Relaxed structures: I41/amd Sn(100) on Cmcm ZrSi(010)

7 cells of Sn(100) on 9 of ZrSi(010), with [01-3] along [100]; the film is strained by +1.4% and −3.7% in the plane and +0.9% along its normal. The learned potential PET-MAD placed the film on the substrate, for up to three pairs of terminations. DFT then relaxed up to 6 Å on each side of the interface, with the rest of the substrate held and the rest of the film rigid, and the same atoms of each slab alone.

The interface (Si54Sn56Zr54), relaxed in r2SCAN+rVV10:
164
Lattice="0 11.2885 0 -11.2517 -3.7628 0 0 0 38.4" pbc="T T F"
Si -10.316 -0.002 7.031
Si -6.565 -0.002 7.031
Si -2.815 -0.002 7.031
Si -10.316 3.761 7.031
Si -6.565 3.761 7.031
Si -2.815 3.761 7.031
Si -10.316 7.524 7.031
Si -6.565 7.524 7.031
Si -2.815 7.524 7.031
Zr -8.441 -1.883 7.543
Zr -8.441 1.88 7.543
Zr -4.69 1.88 7.543
Zr -0.94 1.88 7.543
Zr -8.441 5.642 7.543
Zr -4.69 5.642 7.543
Zr -0.94 5.642 7.543
Zr -4.69 9.405 7.543
Zr -0.94 9.405 7.543
Zr -10.314 0 9.729
Zr -6.564 0 9.729
Zr -2.813 0 9.729
Zr -10.314 3.762 9.729
Zr -6.564 3.762 9.729
Zr -2.813 3.762 9.729
Zr -10.314 7.525 9.729
Zr -6.564 7.525 9.729
Zr -2.813 7.525 9.729
Si -8.44 -1.88 10.33
Si -8.44 1.882 10.33
Si -4.689 1.882 10.33
Si -0.938 1.882 10.33
Si -8.44 5.645 10.33
Si -4.689 5.645 10.33
Si -0.938 5.645 10.33
Si -4.689 9.408 10.33
Si -0.938 9.408 10.33
Si -10.314 -1.881 11.891
Si -6.564 -1.881 11.891
Si -10.314 1.881 11.891
Si -6.564 1.881 11.891
Si -2.813 1.881 11.891
Si -10.314 5.644 11.891
Si -6.564 5.644 11.891
Si -2.813 5.644 11.891
Si -2.813 9.407 11.891
Zr -8.439 0 12.563
Zr -4.688 0 12.563
Zr -0.938 0 12.563
Zr -8.439 3.763 12.563
Zr -4.688 3.763 12.563
Zr -0.938 3.763 12.563
Zr -8.439 7.526 12.563
Zr -4.688 7.526 12.563
Zr -0.938 7.526 12.563
Zr -10.314 -1.881 14.64
Zr -6.564 -1.881 14.64
Zr -10.314 1.881 14.64
Zr -6.564 1.881 14.64
Zr -2.813 1.881 14.64
Zr -10.314 5.644 14.64
Zr -6.564 5.644 14.64
Zr -2.813 5.644 14.64
Zr -2.813 9.407 14.64
Si -8.439 0 15.313
Si -4.688 0 15.313
Si -0.938 0 15.313
Si -8.439 3.763 15.313
Si -4.688 3.763 15.313
Si -0.938 3.763 15.313
Si -8.439 7.526 15.313
Si -4.688 7.526 15.313
Si -0.938 7.526 15.313
Si -10.309 0.001 16.888
Si -6.561 0 16.88
Si -2.812 0.003 16.882
Si -10.318 3.764 16.88
Si -6.569 3.762 16.887
Si -2.813 3.763 16.867
Si -10.312 7.526 16.88
Si -6.567 7.524 16.881
Si -2.816 7.523 16.881
Zr -8.429 -1.874 17.505
Zr -8.439 1.882 17.523
Zr -4.689 1.881 17.511
Zr -0.933 1.887 17.501
Zr -8.449 5.636 17.505
Zr -4.694 5.639 17.503
Zr -0.938 5.645 17.511
Zr -4.684 9.405 17.497
Zr -0.946 9.407 17.499
Zr -6.559 -0.029 19.639
Zr -2.839 0.013 19.644
Zr -10.326 3.796 19.641
Zr -2.815 3.763 19.6
Zr -6.547 7.491 19.624
Zr -2.792 7.516 19.643
Zr -10.332 7.561 19.618
Zr -10.29 -0.034 19.655
Zr -6.59 3.795 19.653
Si -8.397 -1.94 20.228
Si -4.714 1.919 20.232
Si -0.967 1.907 20.218
Si -4.662 5.616 20.224
Si -0.918 5.606 20.233
Si -8.482 5.702 20.228
Si -4.69 9.369 20.19
Si -0.941 9.457 20.198
Si -8.443 1.884 20.258
Sn -2.906 2.241 22.349
Sn -4.789 -0.28 22.381
Sn -10.336 1.542 22.39
Sn -6.562 2.216 22.389
Sn -2.728 5.269 22.353
Sn -0.887 7.792 22.37
Sn -7.968 -0.521 22.52
Sn -8.95 4.286 22.527
Sn -4.118 7.957 22.52
Sn -10.933 -1.472 22.577
Sn -1.626 -0.482 22.565
Sn -5.986 5.218 22.574
Sn -7.106 7.91 22.836
Sn -9.899 7.104 22.854
Sn -5.47 -0.28 25.536
Sn -9.87 1.356 25.544
Sn -3.404 1.886 25.545
Sn -7.104 2.378 25.549
Sn -0.667 3.001 25.533
Sn -5.057 4.493 25.521
Sn -2.322 5.608 25.543
Sn -0.26 7.77 25.532
Sn -10.351 -3.451 25.642
Sn -6.634 7.184 25.635
Sn -3.904 8.32 25.56
Sn -1.834 10.454 25.571
Sn -8.236 -1.346 25.658
Sn -8.745 5.075 25.663
Sn -5.098 -1.002 28.499
Sn -8.662 -0.627 28.494
Sn -2.232 -0.09 28.494
Sn -6.705 1.686 28.499
Sn -10.269 2.06 28.494
Sn -0.276 2.223 28.499
Sn -3.84 2.598 28.494
Sn -8.313 4.373 28.499
Sn -1.883 4.911 28.499
Sn -5.447 5.286 28.494
Sn -9.92 7.061 28.499
Sn -3.49 7.599 28.499
Sn -7.054 7.973 28.494
Sn -0.625 8.511 28.494
Sn -8.335 -1.254 31.409
Sn -5.412 -0.4 31.424
Sn -9.942 1.434 31.409
Sn -3.513 1.971 31.409
Sn -7.02 2.288 31.424
Sn -0.59 2.825 31.424
Sn -5.12 4.659 31.409
Sn -8.627 4.975 31.424
Sn -2.198 5.513 31.424
Sn -6.727 7.347 31.409
Sn -10.235 7.663 31.424
Sn -0.298 7.885 31.409
Sn -3.805 8.201 31.424
Sn -1.905 10.572 31.409

The strained slab of I41/amd Sn(100) alone (Sn56), relaxed in r2SCAN+rVV10:
56
Lattice="0 11.2885 0 -11.2517 -3.7628 0 0 0 22.4" pbc="T T F"
Sn -5.175 -0.921 6.832
Sn -8.607 -0.717 6.821
Sn -2.177 -0.179 6.822
Sn -6.783 1.766 6.828
Sn -10.215 1.97 6.82
Sn -0.352 2.305 6.829
Sn -3.785 2.507 6.817
Sn -8.389 4.454 6.83
Sn -1.961 4.991 6.831
Sn -5.392 5.196 6.821
Sn -9.997 7.142 6.831
Sn -3.567 7.68 6.826
Sn -6.999 7.884 6.817
Sn -0.569 8.421 6.817
Sn -8.391 -1.164 9.72
Sn -1.962 -0.627 9.72
Sn -5.397 -0.466 9.729
Sn -9.998 1.524 9.72
Sn -3.569 2.062 9.717
Sn -7.005 2.221 9.725
Sn -0.575 2.759 9.726
Sn -5.176 4.749 9.72
Sn -8.612 4.909 9.727
Sn -2.183 5.447 9.728
Sn -6.784 7.437 9.717
Sn -10.22 7.597 9.728
Sn -0.354 7.975 9.717
Sn -3.79 8.134 9.724
Sn -5.106 -1.001 12.684
Sn -8.67 -0.627 12.679
Sn -2.24 -0.089 12.679
Sn -6.714 1.686 12.684
Sn -10.277 2.061 12.679
Sn -0.284 2.224 12.684
Sn -3.848 2.599 12.679
Sn -8.321 4.374 12.684
Sn -1.891 4.912 12.684
Sn -5.455 5.287 12.679
Sn -9.928 7.062 12.684
Sn -3.499 7.599 12.684
Sn -7.063 7.974 12.679
Sn -0.633 8.512 12.679
Sn -8.343 -1.253 15.594
Sn -5.421 -0.399 15.609
Sn -9.95 1.435 15.594
Sn -3.521 1.972 15.594
Sn -7.028 2.288 15.609
Sn -0.599 2.826 15.609
Sn -5.128 4.66 15.594
Sn -8.635 4.976 15.609
Sn -2.206 5.514 15.609
Sn -6.736 7.348 15.594
Sn -10.243 7.664 15.609
Sn -0.306 7.885 15.594
Sn -3.813 8.201 15.609
Sn -1.914 10.573 15.594
